Relaxed surfaces of Al3B5 (R-3m)

Miller indices refer to the conventional cell with roughly a = 3.0 Å, c = 56.1 Å. A slab's termination, or an adsorbate's site, needn't be the most stable one. Unless it was free, the lattice is the bulk crystal's, which may come from another functional.

A (0001) slab (6 Al and 10 B atoms), relaxed in r2SCAN:
16
Lattice="2.9914 0 0 -1.4957 2.5906 0 0 0 30.3369" pbc="T T F"
Al 0 0 6.902
B 1.496 0.864 8.666
B 0 1.727 8.666
Al 0 0 10.25
B 1.496 0.864 11.917
B 0 1.727 11.917
Al 0 0 13.533
B 1.496 0.864 15.169
B 0 1.727 15.168
Al 0 0 16.804
B 1.496 0.864 18.42
B 0 1.727 18.42
Al 0 0 20.087
B 1.496 0.864 21.671
B 0 1.727 21.671
Al 0 0 23.435
